Relaxed point defects in SbAl2Te2Li (I-4m2)

Each is one defect in a periodic cell, named by the atoms that it adds and removes. Nearby atoms may have rearranged, and its site needn't be the most stable one. Unless it was free, the lattice is the bulk crystal's, which may come from another functional.

One interstitial Sb atom (Al18Li9Sb10Te18, charge +2, atomic moments summing to 0.5 μB), relaxed in r2SCAN+rVV10:
55
Lattice="12.8937 0 0 0 12.8937 0 6.4468 6.4468 9.5397" pbc="T T T"
Sb 4.324 4.286 0.044
Sb 12.866 4.257 0.032
Sb 4.317 12.89 0.049
Sb 12.841 12.876 0.035
Al 8.563 10.833 1.284
Al 8.588 6.405 1.404
Al 12.924 6.438 1.528
Al 4.237 6.471 1.526
Al 4.201 10.696 1.488
Al 12.911 10.689 1.499
Al 4.259 2.147 1.597
Al 12.859 2.126 1.595
Al 8.56 2.156 1.578
Te 6.434 10.854 3.008
Te 10.666 10.868 3.02
Te 6.416 2.18 3.128
Te 10.693 2.168 3.125
Te 15 2.178 3.13
Te 6.437 6.425 3.094
Te 10.719 6.411 3.085
Te 2.131 6.492 3.112
Te 2.108 10.762 3.098
Sb 8.517 8.676 3.299
Li 15.091 4.346 4.744
Li 15.076 8.643 4.736
Li 15.088 12.928 4.747
Li 6.535 4.299 4.832
Li 10.746 4.289 4.823
Li 6.518 12.966 4.816
Li 10.743 12.971 4.836
Li 10.902 8.673 4.887
Li 6.406 8.71 5.076
Te 12.971 8.573 6.435
Te 4.328 12.812 6.391
Te 12.926 12.821 6.379
Te 4.333 17.171 6.385
Te 12.928 17.183 6.373
Te 17.137 8.566 6.457
Te 8.614 12.82 6.462
Te 8.631 17.143 6.479
Te 8.706 8.508 6.621
Al 12.844 6.415 7.943
Al 12.864 15.01 7.86
Al 17.24 14.998 7.875
Al 17.202 6.401 7.955
Al 12.873 10.722 7.972
Al 17.199 10.719 7.989
Al 8.594 14.983 7.984
Al 8.591 6.317 8.115
Al 8.603 10.747 8.081
Sb 15.018 6.555 9.431
Sb 15.044 15.025 9.366
Sb 15.029 10.688 9.495
Sb 6.428 14.998 9.503
Sb 10.765 15.015 9.483

Te in place of one Li atom (Al18Li8Sb9Te19, charge +1), loosely relaxed in r2SCAN+rVV10:
54
Lattice="12.8937 0 0 0 12.8937 0 6.4468 6.4468 9.5397" pbc="T T T"
Sb 8.576 0.001 0.003
Sb 4.262 0.061 0.018
Sb 4.311 4.305 0.031
Sb 12.873 4.253 0.03
Sb 12.85 8.559 0.012
Sb 12.812 12.853 0.057
Al 4.003 10.743 1.429
Al 8.702 6.395 1.465
Al 4.159 6.484 1.534
Al 8.58 10.723 1.499
Al 8.564 2.137 1.565
Al 12.845 2.119 1.594
Al 4.226 2.186 1.615
Al 12.882 6.417 1.557
Al 12.786 10.707 1.578
Te 6.237 11.168 2.741
Te 6.476 6.379 3.022
Te 10.686 2.172 3.136
Te 6.403 2.327 3.127
Te 10.743 6.453 3.116
Te 10.651 10.769 3.133
Te 14.913 10.75 3.134
Te 14.978 2.182 3.155
Te 14.996 6.496 3.154
Te 7.297 8.87 4.135
Li 10.883 8.619 4.735
Li 10.779 4.325 4.781
Li 15.061 4.342 4.797
Li 15.201 8.646 4.845
Li 10.758 12.93 4.777
Li 15.061 12.921 4.781
Li 6.424 13.049 4.812
Li 6.462 4.388 4.959
Te 13.001 8.562 6.443
Te 8.581 12.777 6.41
Te 17.182 12.828 6.444
Te 12.889 12.852 6.431
Te 12.899 17.173 6.448
Te 4.458 8.503 6.452
Te 8.641 17.112 6.469
Te 17.166 17.153 6.474
Te 8.925 8.432 6.646
Al 12.881 6.426 8.003
Al 17.146 6.439 8.002
Al 17.214 10.649 7.959
Al 8.579 10.707 8.049
Al 12.901 10.714 7.984
Al 8.527 14.935 7.968
Al 12.874 15.011 7.96
Al 17.17 14.987 7.98
Al 8.517 6.292 8.1
Sb 15.061 10.684 9.504
Sb 10.695 15.022 9.489
Sb 15.01 15.011 9.522

Te in place of one Li atom (Al18Li8Sb9Te19, charge -1), loosely relaxed in r2SCAN+rVV10:
54
Lattice="12.8937 0 0 0 12.8937 0 6.4468 6.4468 9.5397" pbc="T T T"
Sb 8.548 8.611 0.004
Sb 12.743 12.786 0.045
Sb 4.342 12.763 0.11
Al 4.203 2.195 1.423
Al 12.846 2.138 1.458
Al 8.514 2.182 1.504
Al 4.299 6.396 1.499
Al 12.847 6.365 1.48
Al 8.489 6.452 1.558
Al 12.794 10.677 1.595
Al 8.547 10.766 1.572
Al 4.266 10.634 1.651
Te 2.078 2.161 3.027
Te 10.69 2.195 3.028
Te 6.335 2.325 3.02
Te 2.1 6.433 3.028
Te 10.692 6.46 3.049
Te 6.357 6.674 3.109
Te 14.961 10.746 3.127
Te 10.694 10.763 3.133
Te 6.396 10.914 3.142
Li 10.723 4.344 4.743
Li 15.024 4.316 4.717
Li 6.395 4.489 4.713
Li 15.193 8.563 4.719
Li 15.06 12.945 4.739
Li 10.765 12.978 4.728
Li 6.433 13.137 4.748
Li 10.655 8.612 4.781
Te 7.9 9.416 5.35
Te 4.387 8.489 6.402
Te 13.033 8.58 6.354
Te 17.182 12.842 6.416
Te 12.897 12.904 6.408
Te 8.596 13.014 6.36
Te 8.536 17.034 6.383
Te 17.151 17.128 6.407
Te 12.866 17.18 6.401
Te 9.448 8.036 7.271
Al 8.469 10.695 7.639
Al 12.858 6.445 7.949
Al 17.097 6.403 7.945
Al 17.124 10.641 7.93
Al 12.846 10.721 7.933
Al 8.55 14.994 8.001
Al 12.852 15.049 7.978
Al 17.14 14.993 7.976
Al 8.495 5.93 8.252
Sb 6.436 10.694 9.396
Sb 10.613 10.784 9.373
Sb 14.983 6.447 9.535
Sb 14.978 10.769 9.498
Sb 10.702 15.024 9.534
Sb 19.284 15.002 9.537

Te in place of one Li atom (Al18Li8Sb9Te19, charge -3), relaxed in r2SCAN+rVV10:
54
Lattice="12.8937 0 0 0 12.8937 0 6.4468 6.4468 9.5397" pbc="T T T"
Sb 12.794 12.809 0.041
Sb 8.505 8.663 0.125
Sb 8.544 12.66 0.218
Al 4.183 2.198 1.423
Al 4.272 6.32 1.441
Al 8.512 2.083 1.535
Al 12.852 2.146 1.497
Al 12.866 6.335 1.466
Al 8.461 6.413 1.527
Al 4.124 10.663 1.486
Al 12.865 10.678 1.587
Al 8.518 10.545 2.12
Te 6.342 2.433 3.026
Te 2.114 6.386 3.028
Te 10.693 6.422 3.008
Te 6.039 11.366 2.979
Te 2.09 2.126 3.059
Te 10.685 2.181 3.061
Te 6.314 6.686 3.054
Te 14.98 10.672 3.118
Te 10.969 10.761 3.293
Li 11.1 8.503 4.696
Li 15.091 12.874 4.75
Li 10.717 4.348 4.77
Li 15.018 4.279 4.756
Li 6.354 4.564 4.751
Li 15.328 8.52 4.753
Te 7.669 9.642 4.815
Li 10.842 13.008 4.767
Li 6.33 13.317 4.845
Te 8.59 13.092 6.246
Te 8.506 17.088 6.39
Te 4.531 8.454 6.477
Te 13.189 8.511 6.459
Te 12.921 12.847 6.452
Te 17.155 12.85 6.529
Te 12.865 17.145 6.45
Te 17.12 17.15 6.49
Te 9.337 8.153 6.748
Al 8.408 10.663 7.428
Al 17.149 10.608 7.992
Al 12.831 10.668 7.962
Al 8.528 14.996 7.958
Al 12.896 15.012 8.013
Al 8.491 6.178 8.079
Al 12.941 6.354 8.069
Al 17.036 6.408 8.082
Al 17.071 15.02 8.067
Sb 10.527 10.726 9.306
Sb 6.5 10.664 9.398
Sb 14.978 10.688 9.527
Sb 10.676 14.972 9.49
Sb 19.286 14.995 9.538
Sb 10.707 19.284 9.531

Te in place of one Li atom (Al18Li8Sb9Te19, charge -2, atomic moments summing to 0.3 μB), loosely relaxed in r2SCAN+rVV10:
54
Lattice="12.8937 0 0 0 12.8937 0 6.4468 6.4468 9.5397" pbc="T T T"
Sb 12.855 8.569 -0.001
Sb 4.249 12.816 0
Sb 12.799 12.804 0.028
Sb 8.522 8.635 0.126
Sb 8.55 12.705 0.184
Al 4.179 2.19 1.413
Al 8.509 2.1 1.533
Al 12.859 2.139 1.468
Al 4.271 6.334 1.459
Al 12.876 6.354 1.455
Al 4.105 10.659 1.519
Al 8.469 6.405 1.554
Al 12.86 10.692 1.597
Al 8.526 10.597 2
Te 10.704 2.18 3.043
Te 6.315 2.405 3.019
Te 2.109 6.398 3.034
Te 10.713 6.41 3.014
Te 6.103 11.296 2.963
Te 2.083 2.14 3.052
Te 6.314 6.681 3.073
Te 14.962 10.693 3.153
Te 10.904 10.764 3.256
Li 6.351 4.546 4.746
Li 11.072 8.509 4.695
Li 10.752 4.33 4.761
Li 15.03 4.291 4.755
Li 15.307 8.518 4.757
Li 15.075 12.908 4.756
Li 10.838 13.005 4.767
Li 6.35 13.272 4.836
Te 7.642 9.634 4.897
Te 8.6 13.051 6.292
Te 8.532 17.078 6.36
Te 4.508 8.453 6.466
Te 13.167 8.5 6.464
Te 12.922 12.861 6.465
Te 17.15 12.861 6.511
Te 12.879 17.139 6.454
Te 17.131 17.143 6.483
Te 9.323 8.168 6.78
Al 8.422 10.657 7.483
Al 17.131 10.617 7.969
Al 12.839 10.67 7.968
Al 8.543 15.009 7.96
Al 12.885 15.018 8.035
Al 8.488 6.147 8.069
Al 12.923 6.357 8.065
Al 17.053 6.404 8.061
Al 17.092 15.021 8.068
Sb 10.546 10.739 9.317
Sb 6.476 10.679 9.379
Sb 14.98 10.699 9.531
Sb 10.674 14.984 9.51

Sb in place of one Li atom (Al18Li8Sb10Te18, charge -2), loosely relaxed in r2SCAN+rVV10:
54
Lattice="12.8937 0 0 0 12.8937 0 6.4468 6.4468 9.5397" pbc="T T T"
Sb 8.628 4.241 0.037
Sb 8.574 8.632 0.16
Sb 8.599 12.715 0.235
Al 3.814 10.687 1.269
Al 12.912 2.083 1.534
Al 12.857 6.387 1.526
Al 12.88 10.676 1.535
Al 4.308 2.056 1.556
Al 8.57 2.101 1.599
Al 4.26 6.333 1.567
Al 8.505 6.407 1.589
Al 8.516 10.595 2.066
Te 5.834 11.709 2.3
Te 10.77 2.146 3.115
Te 10.716 6.429 3.103
Te 14.982 6.381 3.111
Te 6.341 6.563 3.111
Te 14.918 10.652 3.141
Te 2.147 14.99 3.121
Te 6.431 2.347 3.167
Te 10.931 10.722 3.196
Sb 7.121 10.11 4.238
Li 10.803 4.309 4.795
Li 15.058 4.256 4.818
Li 6.399 4.491 4.811
Li 15.232 8.519 4.818
Li 11.005 8.563 4.8
Li 6.489 12.844 4.754
Li 15.118 12.838 4.78
Li 10.861 12.902 4.799
Te 8.715 8.566 6.305
Te 4.515 8.475 6.439
Te 8.632 12.85 6.373
Te 8.589 17.102 6.384
Te 13.079 8.46 6.532
Te 12.966 12.831 6.516
Te 17.236 12.831 6.48
Te 12.907 17.109 6.519
Te 17.171 17.151 6.518
Al 8.457 6.45 7.809
Al 8.62 10.679 7.902
Al 8.583 14.94 7.93
Al 17.204 10.628 7.966
Al 12.928 10.65 8.033
Al 17.091 6.441 8.088
Al 12.916 14.986 8.099
Al 17.113 14.987 8.051
Al 12.923 6.33 8.156
Sb 10.55 6.48 9.36
Sb 6.479 10.679 9.506
Sb 10.731 10.66 9.522
Sb 10.669 14.907 9.511
Sb 6.437 14.981 9.508
Sb 19.323 19.271 9.522

Sb in place of one Li atom (Al18Li8Sb10Te18, charge -4), relaxed in r2SCAN+rVV10:
54
Lattice="12.8937 0 0 0 12.8937 0 6.4468 6.4468 9.5397" pbc="T T T"
Sb 8.605 4.255 0.026
Sb 4.092 12.806 0.055
Sb 4.296 4.637 0.29
Al 8.904 10.593 1.27
Al 4.231 2.231 1.391
Al 12.647 10.701 1.445
Al 8.56 2.072 1.532
Al 12.856 2.144 1.498
Al 13.223 6.473 1.577
Al 3.91 10.506 1.631
Al 8.797 6.295 1.737
Te 6.629 11.344 2.027
Al 5.109 7.245 2.21
Te 6.366 2.07 3.052
Te 10.711 2.12 3.103
Te 2.089 2.164 3.08
Te 11.072 6.437 3.124
Te 14.602 10.802 3.088
Te 2.392 6.55 3.187
Te 10.655 10.682 3.156
Te 7.175 6.352 3.718
Sb 5.279 9.664 3.82
Li 6.467 12.479 4.573
Li 14.99 4.38 4.743
Li 6.368 4.11 4.758
Li 10.815 4.322 4.77
Li 14.891 8.688 4.805
Li 10.738 12.888 4.838
Li 14.977 12.898 4.771
Li 10.648 8.509 4.867
Te 8.552 4.414 6.25
Te 8.398 8.695 6.391
Te 4.313 12.721 6.352
Te 8.524 12.828 6.414
Te 17.13 16.994 6.431
Te 17.08 8.496 6.465
Te 12.877 12.828 6.535
Te 12.884 17.116 6.527
Te 12.783 8.546 6.568
Al 8.553 6.539 7.847
Al 8.562 15.154 7.823
Al 17.214 6.345 7.882
Al 17.226 10.642 8.021
Al 17.142 14.807 7.978
Al 12.77 6.36 8.116
Al 8.792 10.708 8.062
Al 12.71 14.989 8.147
Al 12.75 10.7 8.164
Sb 15.118 6.414 9.416
Sb 6.408 6.419 9.467
Sb 6.533 10.77 9.531
Sb 15.009 14.774 9.537
Sb 10.471 14.851 9.524
Sb 6.418 14.976 9.466

Sb in place of one Li atom (Al18Li8Sb10Te18, charge -1, atomic moments summing to 0.4 μB), loosely relaxed in r2SCAN+rVV10:
54
Lattice="12.8937 0 0 0 12.8937 0 6.4468 6.4468 9.5397" pbc="T T T"
Sb 8.621 4.23 0.047
Sb 4.307 4.26 0.005
Sb 8.569 8.591 0.104
Sb 8.609 12.723 0.208
Al 3.806 10.697 1.296
Al 12.88 6.383 1.542
Al 12.866 10.675 1.529
Al 4.28 2.115 1.569
Al 8.566 2.088 1.605
Al 12.898 2.081 1.551
Al 4.261 6.412 1.566
Al 8.553 6.404 1.579
Al 8.541 10.554 1.945
Te 5.904 11.62 2.332
Te 10.755 2.135 3.126
Te 2.112 6.407 3.126
Te 10.735 6.429 3.111
Te 6.385 6.711 3.116
Te 2.131 15.005 3.132
Te 6.41 2.372 3.164
Te 10.892 10.712 3.175
Te 14.898 10.665 3.151
Sb 7.19 9.936 4.229
Li 6.374 12.897 4.743
Li 10.81 4.301 4.789
Li 15.064 4.27 4.813
Li 6.407 4.56 4.805
Li 15.227 8.538 4.834
Li 11.007 8.563 4.796
Li 10.854 12.889 4.787
Li 15.091 12.855 4.779
Te 8.594 12.769 6.331
Te 8.785 8.488 6.392
Te 8.593 17.083 6.371
Te 4.504 8.49 6.46
Te 13.076 8.473 6.537
Te 12.942 12.833 6.505
Te 17.19 12.834 6.494
Te 12.911 17.128 6.504
Te 17.182 17.158 6.498
Al 8.484 6.374 7.88
Al 8.629 10.652 7.948
Al 8.53 14.903 7.887
Al 17.204 10.639 7.991
Al 12.933 10.662 8.031
Al 17.127 15.004 8.034
Al 12.929 6.338 8.139
Al 17.105 6.432 8.072
Al 12.893 14.996 8.063
Sb 10.592 6.492 9.414
Sb 6.481 10.674 9.526
Sb 10.637 14.938 9.463
Sb 6.429 14.968 9.512
Sb 19.317 19.272 9.534

Sb in place of one Li atom (Al18Li8Sb10Te18, charge -3, atomic moments summing to 0.4 μB), loosely relaxed in r2SCAN+rVV10:
54
Lattice="12.8937 0 0 0 12.8937 0 6.4468 6.4468 9.5397" pbc="T T T"
Sb 8.625 4.219 0
Sb 4.145 8.55 0.011
Sb 4.113 12.887 0.039
Sb 4.312 4.647 0.298
Al 8.93 10.561 1.276
Al 4.25 2.266 1.446
Al 8.586 2.059 1.53
Al 12.863 2.122 1.516
Al 12.631 10.701 1.456
Al 13.113 6.441 1.555
Al 3.897 10.662 1.639
Al 8.751 6.283 1.672
Te 6.645 11.286 2.022
Al 4.778 7.336 2.334
Te 6.402 2.079 3.058
Te 10.722 2.12 3.105
Te 2.095 2.164 3.097
Te 10.972 6.42 3.103
Te 14.585 10.803 3.084
Te 2.248 6.555 3.23
Te 10.653 10.665 3.175
Te 6.991 6.371 3.539
Sb 5.24 9.707 3.813
Li 6.507 12.511 4.547
Li 6.458 4.119 4.769
Li 10.809 4.304 4.781
Li 15.02 4.341 4.771
Li 14.877 8.733 4.843
Li 10.752 12.893 4.816
Li 14.986 12.897 4.77
Li 10.649 8.499 4.873
Te 8.595 4.322 6.338
Te 4.349 12.698 6.307
Te 8.407 8.67 6.41
Te 8.551 12.808 6.413
Te 17.183 16.991 6.407
Te 17.078 8.471 6.456
Te 12.878 12.848 6.52
Te 12.905 17.131 6.528
Te 12.77 8.562 6.584
Al 17.227 6.32 7.88
Al 8.548 6.509 7.864
Al 17.202 14.791 7.91
Al 8.597 15.036 7.886
Al 17.235 10.63 7.985
Al 12.802 6.37 8.128
Al 8.791 10.698 8.074
Al 12.797 15 8.11
Al 12.762 10.722 8.159
Sb 15.141 6.391 9.43
Sb 6.404 6.408 9.477
Sb 6.519 10.728 9.526
Sb 15.085 14.778 9.485
Sb 6.434 14.976 9.471

Li in place of one Te atom (Al18Li10Sb9Te17, charge +1), relaxed in r2SCAN+rVV10:
54
Lattice="12.8937 0 0 0 12.8937 0 6.4468 6.4468 9.5397" pbc="T T T"
Sb 4.239 4.386 0.027
Sb 12.831 8.559 0.039
Sb 8.512 12.89 0.005
Sb 12.828 12.881 0.014
Sb 12.829 4.3 0.06
Sb 8.516 4.354 0.081
Sb 8.495 8.539 0.05
Al 4.227 2.207 1.495
Al 4.239 10.67 1.48
Al 8.467 10.746 1.548
Al 8.473 2.136 1.563
Al 12.8 2.122 1.576
Al 12.802 6.441 1.638
Al 12.806 10.74 1.553
Al 4.173 6.46 1.677
Al 8.55 6.462 1.688
Te 6.305 2.153 3.148
Te 10.643 2.181 3.136
Te 10.643 10.726 3.098
Te 6.307 10.804 3.147
Te 14.984 10.792 3.116
Te 14.973 2.135 3.152
Te 6.352 6.484 3.194
Te 10.687 6.476 3.23
Te 14.92 6.485 3.216
Li 3.964 12.898 3.512
Li 10.62 12.897 4.699
Li 6.413 4.328 4.82
Li 10.761 4.307 4.844
Li 14.979 4.318 4.847
Li 6.421 8.655 4.827
Li 10.771 8.657 4.848
Li 14.98 8.67 4.85
Li 6.496 12.94 4.905
Li 14.471 12.935 5.305
Te 8.574 8.571 6.465
Te 17.151 8.574 6.475
Te 12.861 8.761 6.547
Te 8.629 12.85 6.498
Te 17.01 12.86 6.464
Te 12.856 17.002 6.518
Te 8.565 17.141 6.462
Te 17.149 17.158 6.477
Al 12.854 14.624 7.94
Al 8.522 6.413 7.99
Al 12.835 6.42 7.964
Al 17.125 6.424 8.013
Al 8.53 10.697 8.043
Al 12.85 11.082 8.009
Al 8.539 15.021 8.037
Al 17.111 10.688 8.061
Al 17.106 15.046 8.055
Sb 10.712 14.947 9.536
Sb 10.678 19.334 9.537

Li in place of one Te atom (Al18Li10Sb9Te17, charge +3), relaxed in r2SCAN+rVV10:
54
Lattice="12.8937 0 0 0 12.8937 0 6.4468 6.4468 9.5397" pbc="T T T"
Sb 4.161 4.346 0.021
Sb 4.135 8.535 0.049
Sb 12.795 8.579 0.001
Sb 12.829 12.888 0.031
Sb 8.563 4.295 0.075
Sb 8.562 8.592 0.091
Sb 4.218 12.874 0.058
Sb 8.564 12.885 0.081
Al 12.802 2.147 1.548
Al 4.208 2.202 1.549
Al 12.767 6.439 1.545
Al 12.803 10.741 1.544
Al 8.44 6.443 1.644
Al 4.192 10.682 1.579
Al 8.536 2.123 1.652
Al 4.217 6.437 1.669
Al 8.531 10.77 1.663
Te 10.628 6.451 3.105
Te 14.9 6.468 3.112
Te 6.315 2.163 3.172
Te 10.704 2.235 3.176
Te 14.959 2.176 3.152
Te 6.328 6.49 3.201
Te 10.706 10.68 3.164
Te 6.311 10.806 3.188
Te 14.937 10.799 3.168
Li 4.173 12.903 3.461
Li 10.445 12.904 4.534
Li 6.424 4.338 4.832
Li 10.698 4.389 4.82
Li 15.075 4.368 4.784
Li 10.702 8.543 4.804
Li 15.069 8.61 4.767
Li 6.422 8.656 4.846
Li 14.66 12.978 4.896
Li 6.499 12.964 4.998
Te 8.579 8.527 6.448
Te 12.882 8.47 6.431
Te 17.147 8.541 6.447
Te 16.951 12.875 6.441
Te 12.881 17.205 6.438
Te 8.68 12.853 6.512
Te 8.575 17.168 6.451
Te 17.157 17.194 6.453
Al 8.519 6.407 8.017
Al 17.137 6.428 8.026
Al 8.481 10.658 7.975
Al 17.112 10.668 7.975
Al 8.473 15.051 7.979
Al 17.106 15.079 7.982
Al 12.857 6.405 8.086
Al 12.823 10.154 8.362
Al 12.804 15.578 8.4
Sb 19.249 10.744 9.535

Li in place of one Te atom (Al18Li10Sb9Te17, charge -1), loosely relaxed in r2SCAN+rVV10:
54
Lattice="12.8937 0 0 0 12.8937 0 6.4468 6.4468 9.5397" pbc="T T T"
Sb 12.83 4.295 0.038
Sb 8.404 8.612 0.014
Sb 12.825 8.609 0.064
Sb 4.232 12.853 0.065
Sb 8.506 12.86 0.089
Sb 12.833 12.88 0.066
Al 4.254 2.251 1.446
Al 4.237 6.418 1.471
Al 8.497 6.424 1.497
Al 4.176 10.621 1.545
Al 12.812 2.147 1.612
Al 8.522 2.167 1.575
Al 12.808 6.446 1.595
Al 8.522 10.711 1.644
Al 12.786 10.754 1.663
Te 2.123 2.196 3.122
Te 6.318 2.158 3.142
Te 6.35 6.449 3.094
Te 2.106 6.466 3.071
Te 10.62 6.456 3.088
Te 6.293 10.783 3.184
Te 14.944 10.787 3.241
Te 10.686 15.011 3.207
Te 10.665 10.818 3.263
Li 3.778 12.922 3.611
Li 6.4 4.346 4.805
Li 10.748 4.361 4.8
Li 14.992 4.384 4.824
Li 6.397 8.591 4.801
Li 10.736 8.578 4.806
Li 14.978 8.566 4.845
Li 6.468 12.939 4.919
Li 11.097 12.89 5.206
Li 14.254 12.808 5.816
Te 12.832 8.382 6.451
Te 8.543 8.554 6.474
Te 17.149 8.552 6.497
Te 8.646 12.879 6.492
Te 16.994 12.89 6.507
Te 12.853 17.144 6.461
Te 8.551 17.162 6.469
Te 17.149 17.181 6.499
Al 12.876 10.933 7.4
Al 12.869 14.683 7.63
Al 12.83 6.32 8.015
Al 8.539 6.413 8.034
Al 8.564 10.709 8.046
Al 17.104 6.423 8.075
Al 17.079 10.688 8.078
Al 8.563 15.042 8.07
Al 17.065 15.078 8.11
Sb 10.843 10.775 9.364
Sb 14.834 10.725 9.467
Sb 10.801 15.005 9.458

Li in place of one Te atom (Al18Li10Sb9Te17, charge -3), loosely relaxed in r2SCAN+rVV10:
54
Lattice="12.8937 0 0 0 12.8937 0 6.4468 6.4468 9.5397" pbc="T T T"
Sb 8.473 4.265 0.027
Sb 12.901 4.317 0.059
Sb 12.942 8.68 0.108
Sb 4.211 12.72 0.141
Sb 8.447 12.896 0.054
Sb 12.813 12.896 0.078
Al 4.331 6.434 1.406
Al 4.255 2.112 1.515
Al 8.579 6.463 1.509
Al 8.257 10.685 1.535
Al 8.586 2.136 1.634
Al 12.87 2.16 1.647
Al 12.898 6.495 1.602
Al 3.713 10.248 1.563
Al 12.63 10.823 1.768
Te 6.424 6.45 3.099
Te 10.711 6.491 3.109
Te 2.212 6.619 3.066
Te 6.116 10.702 3.09
Te 10.347 10.772 3.12
Te 15.047 2.188 3.206
Te 6.381 15.007 3.176
Te 10.751 14.972 3.245
Li 3.479 12.427 3.28
Te 13.978 11.227 3.951
Li 6.434 4.32 4.8
Li 10.756 4.359 4.803
Li 15.021 4.487 4.814
Li 6.439 8.631 4.788
Li 10.781 8.669 4.804
Li 14.933 8.813 4.785
Li 6.488 12.792 4.841
Li 11.5 12.657 5.113
Li 14.452 13.23 5.648
Te 12.863 4.465 6.437
Te 8.729 12.797 6.429
Te 8.574 8.521 6.489
Te 12.843 8.636 6.529
Te 17.148 8.596 6.482
Te 17.09 12.901 6.527
Te 8.565 17.14 6.494
Te 17.175 17.197 6.517
Al 12.982 14.676 7.331
Al 12.864 11.202 7.655
Al 12.733 6.527 8.02
Al 8.68 14.953 8.046
Al 8.568 6.398 8.087
Al 17.08 6.461 8.08
Al 8.642 10.689 8.053
Al 17.125 10.721 8.11
Al 17.162 15.085 8.149
Sb 11.014 14.904 9.253
Sb 14.854 15.013 9.441
Sb 10.842 10.666 9.503

Li in place of one Te atom (Al18Li10Sb9Te17, charge -2, atomic moments summing to 0.3 μB), relaxed in r2SCAN+rVV10:
54
Lattice="12.8937 0 0 0 12.8937 0 6.4468 6.4468 9.5397" pbc="T T T"
Sb 12.865 4.305 0.044
Sb 12.884 8.652 0.074
Sb 4.183 12.808 0.147
Sb 8.459 12.873 0.079
Sb 12.795 12.887 0.094
Al 4.293 6.461 1.422
Al 4.213 2.237 1.477
Al 8.538 6.449 1.481
Al 8.527 2.161 1.596
Al 12.821 2.161 1.64
Al 12.852 6.477 1.582
Al 3.959 10.474 1.6
Al 8.406 10.696 1.606
Al 12.717 10.782 1.735
Te 2.162 6.555 3.044
Te 6.394 6.452 3.084
Te 10.662 6.473 3.08
Te 6.317 2.147 3.159
Te 15.008 2.223 3.174
Te 6.213 10.755 3.158
Te 10.536 10.804 3.232
Te 10.683 15.006 3.225
Te 14.652 10.985 3.512
Li 3.819 12.865 3.522
Li 6.415 4.35 4.808
Li 10.735 4.371 4.808
Li 14.995 4.466 4.814
Li 6.415 8.598 4.798
Li 10.731 8.593 4.813
Li 14.938 8.636 4.854
Li 6.498 12.884 4.903
Li 11.239 12.813 5.185
Li 14.292 12.85 5.71
Te 8.542 8.534 6.498
Te 12.81 8.484 6.497
Te 17.145 8.566 6.491
Te 8.694 12.856 6.471
Te 17.032 12.894 6.51
Te 8.55 17.165 6.492
Te 12.848 17.23 6.451
Te 17.151 17.2 6.502
Al 12.939 14.632 7.432
Al 12.868 11.058 7.484
Al 12.749 6.392 8.036
Al 8.606 10.707 8.05
Al 8.526 6.405 8.084
Al 17.076 6.442 8.085
Al 17.104 10.7 8.088
Al 8.643 15.015 8.077
Al 17.113 15.089 8.116
Sb 10.947 14.99 9.35
Sb 10.859 10.755 9.412
Sb 14.864 10.724 9.492
Sb 14.852 15.046 9.481

Li in place of one Sb atom (Al18Li10Sb8Te18, charge +2), relaxed in r2SCAN+rVV10:
54
Lattice="12.8937 0 0 0 12.8937 0 6.4468 6.4468 9.5397" pbc="T T T"
Sb 4.299 4.267 0.038
Sb 4.284 12.797 0.064
Al 13.388 11.03 0.994
Li 10.994 13.083 1.33
Al 8.747 10.709 1.436
Al 4.321 2.107 1.527
Al 8.482 2.265 1.517
Al 8.575 6.513 1.544
Al 4.307 6.431 1.564
Al 12.856 6.61 1.621
Al 4.52 10.653 1.577
Al 12.881 2.829 1.943
Te 11.111 10.795 2.689
Te 2.278 10.752 2.972
Te 6.42 2.151 3.145
Te 2.132 6.434 3.111
Te 6.447 6.472 3.108
Te 10.681 6.564 3.145
Te 6.694 10.707 3.101
Te 2.115 14.942 3.092
Te 10.653 2.212 3.155
Li 15.146 4.274 4.738
Li 6.658 4.359 4.745
Li 14.958 8.646 4.676
Li 10.877 12.754 4.676
Li 6.63 8.581 4.811
Li 15.129 12.789 4.775
Li 6.605 12.86 4.751
Li 10.702 4.479 4.905
Li 10.518 8.717 4.894
Te 4.315 8.676 6.319
Te 12.821 8.597 6.379
Te 8.735 12.638 6.383
Te 12.968 12.833 6.376
Te 4.409 12.873 6.361
Te 12.964 17.148 6.379
Te 4.452 17.19 6.386
Te 8.615 17.086 6.592
Te 8.41 8.245 6.837
Al 16.737 6.488 7.582
Al 12.728 6.428 7.868
Al 8.708 14.814 7.926
Al 12.931 14.979 7.926
Al 17.285 14.996 7.95
Al 12.843 10.73 7.959
Al 17.12 10.786 7.963
Al 8.606 10.58 8.05
Al 8.277 6.055 8.492
Sb 15.105 15.03 9.431
Sb 6.569 15.056 9.446
Sb 14.936 6.502 9.508
Sb 14.991 10.817 9.51
Sb 19.29 10.914 9.503
Sb 10.83 14.975 9.518

Li in place of one Sb atom (Al18Li10Sb8Te18, charge +4), relaxed in r2SCAN+rVV10:
54
Lattice="12.8937 0 0 0 12.8937 0 6.4468 6.4468 9.5397" pbc="T T T"
Sb 4.281 8.523 0.024
Sb 8.532 8.542 0.012
Sb 4.333 12.806 0.108
Sb 8.576 12.838 0.085
Al 8.524 2.178 1.508
Al 12.809 6.491 1.549
Al 4.373 2.174 1.552
Al 4.203 6.406 1.591
Al 8.53 6.412 1.555
Al 4.257 10.604 1.618
Al 8.529 10.641 1.576
Al 12.833 10.231 1.948
Al 12.721 2.829 1.967
Te 2.03 14.821 2.925
Te 6.425 2.14 3.123
Te 14.926 6.342 3.102
Te 6.371 6.446 3.072
Te 10.676 6.45 3.099
Te 6.401 10.764 3.136
Te 15.014 10.717 3.214
Te 10.655 10.803 3.18
Te 10.614 14.996 3.151
Li 15.018 4.143 4.715
Li 6.438 4.364 4.669
Li 6.448 8.571 4.663
Li 10.755 4.317 4.768
Li 14.974 8.469 4.778
Li 10.674 8.589 4.803
Li 6.437 12.902 4.77
Li 10.833 12.925 4.867
Li 15.018 12.881 4.878
Te 12.831 8.47 6.439
Te 4.313 8.56 6.361
Te 8.592 12.895 6.391
Te 17.2 12.868 6.415
Te 4.326 17.097 6.361
Te 8.526 17.065 6.374
Te 12.88 17.101 6.436
Te 12.899 12.817 6.473
Te 8.432 8.513 6.56
Al 9.232 6.287 7.564
Al 16.658 6.381 7.601
Al 12.875 10.645 7.946
Al 17.062 10.719 7.926
Al 12.909 6.342 7.983
Al 8.648 10.842 7.962
Al 8.623 14.982 8.025
Al 12.856 14.97 7.997
Al 17.077 14.988 7.984
Sb 6.381 10.813 9.418
Li 8.389 8.447 9.532
Sb 10.744 10.732 9.534
Sb 14.984 10.735 9.522
Sb 6.394 15.055 9.454
